Relaxed surfaces of CsTi3TeSb4 (P6/mmm)

Miller indices refer to the conventional cell with roughly a = 5.7 Å, c = 9.2 Å. A slab's termination, or an adsorbate's site, needn't be the most stable one. Unless it was free, the lattice is the bulk crystal's, which may come from another functional.

A (0001) slab (4 Cs, 16 Sb, 4 Te and 12 Ti atoms), relaxed in r2SCAN+rVV10:
36
Lattice="5.6526 0 0 0 9.7907 0 0 0 35.0901" pbc="T T F"
Cs 0 0 8.734
Sb 2.826 1.736 10.519
Sb 0 3.343 10.508
Sb 0 6.448 10.508
Sb 2.826 8.055 10.519
Te 0 0 12.803
Ti 2.826 0 12.814
Ti 1.414 2.453 12.865
Ti 4.239 2.453 12.865
Ti 0 4.895 12.905
Te 2.826 4.895 12.938
Ti 1.414 7.338 12.865
Ti 4.239 7.338 12.865
Sb 2.826 1.592 15.205
Sb 0 3.229 15.224
Sb 0 6.561 15.224
Sb 2.826 8.199 15.205
Cs 2.826 4.895 17.49
Cs 0 0 17.6
Sb 2.826 1.666 19.866
Sb 0 3.304 19.886
Sb 0 6.487 19.886
Sb 2.826 8.124 19.866
Te 0 0 22.152
Ti 2.826 0 22.185
Ti 1.412 2.443 22.225
Ti 4.24 2.443 22.225
Ti 1.412 7.348 22.225
Ti 4.24 7.348 22.225
Ti 0 4.895 22.276
Te 2.826 4.895 22.287
Sb 2.826 1.553 24.582
Sb 0 3.159 24.571
Sb 0 6.631 24.571
Sb 2.826 8.238 24.582
Cs 2.826 4.895 26.356

A (10-11) slab (6 Cs, 24 Sb, 6 Te and 18 Ti atoms), relaxed in r2SCAN+rVV10:
54
Lattice="5.6526 0 0 0 21.1169 0 0 0 29.3921" pbc="T T F"
Te 0 4.316 8.215
Ti 2.826 4.175 8.383
Sb 2.826 1.432 8.479
Sb 0 11.845 8.605
Sb 2.826 11.177 9.796
Sb 0 0.645 9.866
Cs 0 8.261 10.329
Ti 1.403 3.061 10.38
Ti 4.25 3.061 10.38
Ti 1.337 13.52 10.385
Ti 4.316 13.52 10.385
Cs 2.826 18.998 10.371
Sb 0 15.952 10.66
Sb 2.826 5.513 10.775
Sb 2.826 15.382 11.926
Sb 0 4.742 12.212
Ti 0 1.866 12.519
Te 2.826 1.853 12.518
Te 0 12.434 12.546
Ti 2.826 12.462 12.508
Sb 2.826 9.633 12.88
Sb 0 20.137 12.894
Sb 0 8.856 14.308
Sb 2.826 19.391 14.342
Ti 1.411 0.724 14.689
Ti 4.241 0.724 14.689
Cs 2.826 6.019 14.696
Ti 1.411 11.314 14.703
Ti 4.241 11.314 14.703
Cs 0 16.578 14.696
Sb 2.826 13.764 15.05
Sb 0 3.182 15.084
Sb 2.826 2.405 16.512
Sb 0 13.019 16.498
Te 0 20.721 16.846
Ti 0 10.172 16.873
Te 2.826 10.185 16.874
Ti 2.826 20.693 16.884
Sb 0 7.296 17.18
Sb 2.826 17.774 17.466
Sb 2.826 6.525 18.618
Sb 0 17.204 18.733
Ti 1.403 8.977 19.013
Ti 4.25 8.977 19.013
Cs 2.826 14.158 19.021
Ti 1.337 19.635 19.008
Ti 4.316 19.635 19.008
Cs 0 3.777 19.063
Sb 0 11.394 19.526
Sb 2.826 0.862 19.596
Sb 0 0.194 20.787
Sb 2.826 10.607 20.913
Ti 2.826 7.864 21.009
Te 0 7.723 21.177

A (20-23) slab (6 Cs, 24 Sb, 6 Te and 18 Ti atoms), relaxed in r2SCAN+rVV10 with the first 21 atoms held:
54
Lattice="5.6526 0 0 2.8263 23.7854 0 0 0 30.1949" pbc="T T F"
Sb 5.653 14.903 13.02
Cs 2.826 17.74 13.172
Sb 5.653 20.577 13.324
Sb 2.826 8.181 13.966
Ti 2.826 11.038 14.135
Te 5.653 11.038 14.135
Ti 4.239 22.931 14.135
Ti 7.066 22.931 14.135
Sb 2.826 13.896 14.303
Sb 5.653 1.499 14.945
Cs 2.826 4.336 15.097
Sb 5.653 7.173 15.25
Sb 5.653 18.562 15.892
Ti 1.413 9.527 16.06
Ti 4.239 9.527 16.06
Te 2.826 21.42 16.06
Ti 5.653 21.42 16.06
Sb 2.826 0.492 16.229
Sb 2.826 11.881 16.871
Cs 5.653 14.718 17.023
Sb 2.826 17.555 17.175
Sb 2.826 1.179 8.18
Sb 5.653 0.223 9.161
Cs 5.653 21.441 9.547
Sb 5.653 11.351 10.162
Ti 1.491 2.266 10.371
Ti 4.162 2.266 10.371
Sb 2.826 4.562 11.176
Sb 2.826 10.447 11.167
Cs 5.653 7.544 11.296
Sb 2.826 21.625 12.063
Te 2.826 0.677 12.212
Ti 5.653 0.703 12.179
Sb 5.653 3.697 12.307
Ti 4.317 12.575 12.279
Ti 6.989 12.575 12.279
Sb 5.653 5.124 17.834
Te 2.826 8.025 17.968
Ti 5.653 8.012 17.968
Ti 4.247 19.902 17.979
Ti 7.058 19.902 17.979
Sb 5.653 10.872 18.207
Sb 5.653 22.21 18.88
Cs 5.653 1.287 18.966
Sb 2.826 4.142 19.152
Ti 2.826 18.475 19.762
Ti 1.406 6.52 19.887
Ti 4.247 6.52 19.887
Te 5.653 18.321 19.906
Sb 2.826 21.198 20.124
Sb 5.653 8.899 20.737
Ti 2.826 5.161 21.705
Te 5.653 5.036 21.87
Sb 2.826 7.913 21.962

A (10-11) slab (3 Cs, 12 Sb, 3 Te and 9 Ti atoms), relaxed in r2SCAN+rVV10 with the first 12 atoms held:
27
Lattice="5.6526 0 0 2.8263 10.5585 0 0 0 29.0368" pbc="T T F"
Sb 5.653 4.715 12.172
Te 2.826 1.875 12.527
Ti 5.653 1.875 12.527
Sb 2.826 9.593 12.883
Sb 5.653 8.836 14.329
Ti 1.413 0.74 14.696
Ti 4.239 0.74 14.696
Cs 2.826 6.019 14.696
Sb 5.653 3.202 15.064
Sb 2.826 2.445 16.509
Te 2.826 10.164 16.865
Ti 5.653 10.164 16.865
Te 5.653 4.211 8.175
Ti 2.826 4.081 8.35
Sb 2.826 1.337 8.506
Sb 5.653 0.572 9.913
Cs 5.653 8.278 10.331
Ti 1.406 3.013 10.364
Ti 4.247 3.013 10.364
Sb 2.826 5.474 10.714
Sb 5.653 7.226 17.424
Sb 2.826 6.636 18.698
Cs 5.653 3.651 19.011
Ti 4.166 9.058 18.998
Ti 7.139 9.058 18.998
Sb 2.826 0.822 19.63
Sb 5.653 0.133 20.813

A (11-22) slab (5 Cs, 20 Sb, 5 Te and 15 Ti atoms), relaxed in r2SCAN+rVV10 with the first 15 atoms held:
45
Lattice="9.7907 0 0 0 10.9302 0 0 0 28.4887" pbc="T T F"
Ti 2.448 1.811 13.035
Ti 7.343 1.811 13.035
Sb 1.632 4.555 13.042
Sb 8.159 4.555 13.042
Sb 3.264 9.997 13.028
Sb 6.527 9.997 13.028
Te 0 1.08 14.244
Ti 4.895 1.08 14.244
Cs 4.895 6.545 14.244
Sb 1.632 8.536 15.447
Sb 8.159 8.536 15.447
Ti 2.448 0.349 15.454
Ti 7.343 0.349 15.454
Sb 3.264 3.093 15.461
Sb 6.527 3.093 15.461
Sb 6.342 1.997 8.082
Sb 3.308 2.012 8.226
Ti 7.28 4.531 8.371
Te 9.703 4.062 9.413
Ti 4.843 3.936 9.476
Cs 4.887 9.574 9.504
Sb 6.364 6.105 10.415
Sb 1.644 0.587 10.515
Sb 3.387 6.025 10.471
Sb 8.137 0.524 10.614
Ti 7.288 3.259 10.641
Ti 2.426 3.354 10.559
Cs 0.005 7.937 11.747
Ti 0.008 2.54 11.824
Te 4.867 2.563 11.859
Te 4.867 10.527 16.63
Cs 0.005 5.154 16.742
Ti 0.008 10.55 16.665
Ti 7.288 9.832 17.848
Sb 8.137 1.636 17.875
Ti 2.426 9.737 17.93
Sb 1.644 1.573 17.973
Sb 3.387 7.066 18.018
Sb 6.364 6.986 18.074
Cs 4.887 3.517 18.985
Ti 4.843 9.155 19.013
Te 9.703 9.028 19.075
Ti 7.28 8.56 20.118
Sb 3.308 0.148 20.263
Sb 6.342 0.164 20.407

A (10-12) slab (4 Cs, 16 Sb, 4 Te and 12 Ti atoms), relaxed in r2SCAN+rVV10 with the first 15 atoms held:
36
Lattice="5.6526 0 0 0 13.5416 0 0 0 31.0539" pbc="T T F"
Sb 0 2.497 12.718
Sb 2.826 9.249 12.699
Ti 1.413 11.464 13.836
Ti 4.239 11.464 13.836
Sb 0 0.137 14.973
Sb 2.826 6.89 14.954
Cs 2.826 2.923 15.527
Te 0 9.694 15.527
Ti 2.826 9.694 15.527
Sb 0 5.71 16.081
Sb 2.826 12.499 16.1
Ti 1.413 7.925 17.218
Ti 4.239 7.925 17.218
Sb 0 3.35 18.336
Sb 2.826 10.139 18.355
Sb 2.826 0.727 8.206
Sb 0 13.193 9.019
Cs 2.826 10.587 9.088
Ti 1.488 1.481 10.529
Ti 4.165 1.481 10.529
Sb 0 10.4 11.615
Sb 2.826 3.606 11.684
Ti 0 13.21 12.086
Te 2.826 13.184 12.111
Cs 0 6.415 12.29
Ti 0 6.173 18.89
Te 2.826 6.178 18.894
Cs 0 12.956 18.983
Sb 2.826 2.176 19.507
Sb 0 8.954 19.536
Ti 1.409 4.425 20.578
Ti 4.244 4.425 20.578
Sb 0 6.664 21.767
Ti 2.826 2.821 22.175
Te 0 2.679 22.323
Sb 2.826 5.506 22.834

A (30-32) slab (7 Cs, 28 Sb, 7 Te and 21 Ti atoms), relaxed in r2SCAN+rVV10 with the first 24 atoms held:
63
Lattice="5.6526 0 0 0 29.7239 0 0 0 28.7144" pbc="T T F"
Sb 0 0.046 12.812
Sb 0 9.954 12.812
Ti 1.413 12.443 12.816
Ti 4.239 12.443 12.816
Sb 2.826 14.933 12.821
Sb 2.826 24.841 12.821
Cs 2.826 7.221 13.587
Te 0 22.082 13.587
Ti 2.826 22.082 13.587
Ti 1.413 1.998 14.357
Ti 4.239 1.998 14.357
Sb 0 4.487 14.362
Sb 0 14.395 14.362
Sb 2.826 19.324 14.353
Sb 2.826 29.232 14.353
Ti 0 11.637 15.128
Te 2.826 11.637 15.128
Cs 0 26.499 15.128
Sb 2.826 3.95 15.902
Sb 0 8.879 15.894
Sb 0 18.787 15.894
Ti 1.413 21.276 15.898
Ti 4.239 21.276 15.898
Sb 2.826 23.766 15.902
Sb 2.826 1.663 8.231
Cs 0 8.93 9.175
Sb 0 1.173 9.491
Sb 2.826 6.003 9.683
Ti 1.487 3.565 9.759
Ti 4.166 3.565 9.759
Sb 0 21.021 9.774
Te 0 13.289 10.429
Cs 2.826 28.155 10.56
Ti 2.826 13.217 10.671
Sb 0 5.607 11.043
Sb 2.826 20.523 10.989
Sb 2.826 10.531 11.246
Ti 1.344 22.901 11.335
Ti 4.309 22.901 11.335
Sb 0 25.324 11.359
Ti 0 2.812 12.004
Cs 0 17.681 12.034
Te 2.826 2.791 12.057
Te 0 1.191 16.647
Ti 2.826 1.183 16.695
Cs 2.826 16.013 16.694
Sb 2.826 8.315 17.432
Ti 1.397 10.802 17.445
Ti 4.255 10.802 17.445
Sb 0 23.222 17.476
Sb 0 13.261 17.599
Sb 2.826 28.083 17.687
Ti 0 20.53 18.05
Cs 0 5.654 18.243
Te 2.826 20.455 18.231
Ti 1.336 0.421 18.94
Ti 4.317 0.421 18.94
Sb 0 27.691 18.975
Sb 2.826 12.705 19.079
Sb 2.826 2.821 19.193
Ti 2.826 10.006 19.584
Te 0 9.895 19.785
Sb 0 2.339 20.456

A (20-21) slab (5 Cs, 20 Sb, 5 Te and 15 Ti atoms), relaxed in r2SCAN+rVV10 with the first 14 atoms held:
45
Lattice="5.6526 0 0 2.8263 19.3399 0 0 0 28.6211" pbc="T T F"
Sb 5.653 10.474 12.137
Sb 5.653 0.598 12.926
Cs 2.826 7.811 13.127
Sb 5.653 15.025 13.327
Sb 5.653 5.148 14.117
Ti 1.413 2.667 14.311
Ti 4.239 2.667 14.311
Te 2.826 12.336 14.311
Ti 5.653 12.336 14.311
Sb 2.826 0.185 14.505
Sb 5.653 9.648 15.294
Cs 2.826 16.862 15.495
Sb 2.826 4.735 15.695
Sb 5.653 14.199 16.485
Sb 2.826 1.824 8.243
Cs 5.653 9.166 8.59
Sb 2.826 6.275 9.319
Sb 5.653 1.441 9.541
Te 5.653 13.605 9.489
Ti 1.486 3.85 9.601
Ti 4.166 3.85 9.601
Ti 2.826 13.543 9.742
Sb 2.826 10.919 10.541
Sb 5.653 5.995 10.708
Cs 5.653 18.066 10.757
Sb 2.826 15.429 11.731
Ti 5.653 3.291 11.901
Ti 4.252 12.954 11.944
Ti 7.053 12.954 11.944
Te 2.826 3.274 11.956
Ti 2.826 2.042 16.705
Te 5.653 2.044 16.657
Ti 4.251 11.718 16.666
Ti 7.054 11.718 16.666
Sb 2.826 9.245 16.909
Cs 5.653 6.616 17.886
Sb 5.653 18.645 17.909
Sb 2.826 13.796 18.077
Ti 2.826 11.169 18.873
Ti 1.336 1.458 19.003
Ti 4.317 1.458 19.003
Sb 2.826 3.873 19.062
Te 5.653 11.097 19.077
Sb 2.826 18.354 19.229
Sb 5.653 3.492 20.359

A (20-21) slab (5 Cs, 20 Sb, 5 Te and 15 Ti atoms), relaxed in r2SCAN+rVV10 with the first 18 atoms held:
45
Lattice="5.6526 0 0 2.8263 19.3399 0 0 0 29.6044" pbc="T T F"
Sb 5.653 0.598 12.926
Cs 2.826 7.811 13.127
Sb 5.653 15.025 13.327
Sb 5.653 5.148 14.117
Ti 1.413 2.667 14.311
Ti 4.239 2.667 14.311
Te 2.826 12.336 14.311
Ti 5.653 12.336 14.311
Sb 2.826 0.185 14.505
Sb 5.653 9.648 15.294
Cs 2.826 16.862 15.495
Sb 2.826 4.735 15.695
Sb 5.653 14.199 16.485
Ti 2.826 2.047 16.679
Te 5.653 2.047 16.679
Ti 4.239 11.717 16.679
Ti 7.066 11.717 16.679
Sb 2.826 9.235 16.873
Sb 2.826 1.818 8.245
Cs 5.653 8.986 8.545
Sb 2.826 6.261 9.349
Sb 5.653 1.428 9.544
Ti 1.487 3.837 9.62
Ti 4.166 3.837 9.62
Sb 2.826 11.031 10.56
Sb 5.653 5.976 10.753
Cs 5.653 18.133 10.83
Sb 2.826 15.4 11.82
Ti 5.653 3.275 11.925
Sb 5.653 10.591 11.904
Te 2.826 3.258 11.967
Ti 4.172 12.992 12.003
Ti 7.133 12.992 12.003
Sb 5.653 18.667 17.725
Cs 5.653 6.633 17.895
Sb 2.826 13.781 18.095
Sb 2.826 3.935 18.897
Ti 2.826 11.141 18.884
Ti 1.422 1.449 19.04
Ti 4.23 1.449 19.04
Te 5.653 11.081 19.072
Sb 2.826 18.284 19.277
Sb 5.653 3.512 20.456
Ti 5.653 0.876 21.236
Te 2.826 0.823 21.424

A (21-33) slab (7 Cs, 28 Sb, 7 Te and 21 Ti atoms), relaxed in r2SCAN+rVV10 with the first 27 atoms held:
63
Lattice="10.9302 0 0 -1.4617 14.8839 0 0 0 29.7796" pbc="T T F"
Sb 8.536 9.425 12.824
Te 1.08 1.179 12.964
Ti 0.349 8.621 12.964
Sb 3.093 7.817 13.103
Sb 3.093 4.597 13.633
Ti 0.349 3.791 13.759
Ti -0.382 11.233 13.759
Cs 5.084 11.233 13.759
Sb 8.536 2.985 13.885
Sb 7.074 14.649 14.416
Te -0.382 6.403 14.555
Ti -1.112 13.845 14.555
Sb 1.631 13.041 14.694
Sb 1.631 9.821 15.225
Cs 5.084 1.573 15.351
Ti 10.549 1.573 15.351
Ti 9.818 9.015 15.351
Sb 7.074 8.208 15.476
Sb 7.074 4.988 16.007
Ti 9.818 4.184 16.146
Te 9.087 11.626 16.146
Sb 1.631 3.38 16.286
Sb 1.631 0.16 16.816
Cs 3.622 6.796 16.942
Ti 9.087 6.796 16.942
Ti 8.356 14.238 16.942
Sb 5.612 13.432 17.068
Te 4.207 0.471 8.452
Sb 0.579 2.166 9.12
Ti 3.23 2.958 9.193
Sb -0.865 13.897 9.618
Te 2.547 5.633 9.752
Ti 1.797 13.223 9.926
Cs 7.924 0.807 10.558
Ti 2.579 0.816 10.678
Sb 10.011 7.418 10.668
Ti 1.739 8.128 10.709
Sb 10.003 4.229 11.157
Te 1.108 10.808 11.284
Ti 1.789 3.414 11.412
Sb 4.541 2.72 11.599
Sb 3.098 14.178 12.138
Ti 1.071 6.002 12.176
Cs 6.548 6.056 12.163
Sb 8.564 12.628 12.193
Ti 0.355 13.433 12.19
Sb 5.608 10.434 17.598
Te 9.055 1.938 17.656
Ti 8.279 9.507 17.665
Sb 0.028 8.68 18.039
Ti 8.284 4.466 18.506
Ti 7.663 12.018 18.462
Cs 2.073 12.114 18.517
Sb -0.009 5.409 18.595
Sb 5.582 3.582 18.782
Sb 5.58 0.749 19.312
Ti 6.861 14.719 19.273
Sb 9.467 13.75 19.721
Sb 9.542 10.492 19.929
Cs 2.106 2.315 20.028
Ti 7.711 2.311 20.019
Sb 9.644 4.024 20.998
Sb 9.639 1.043 21.513
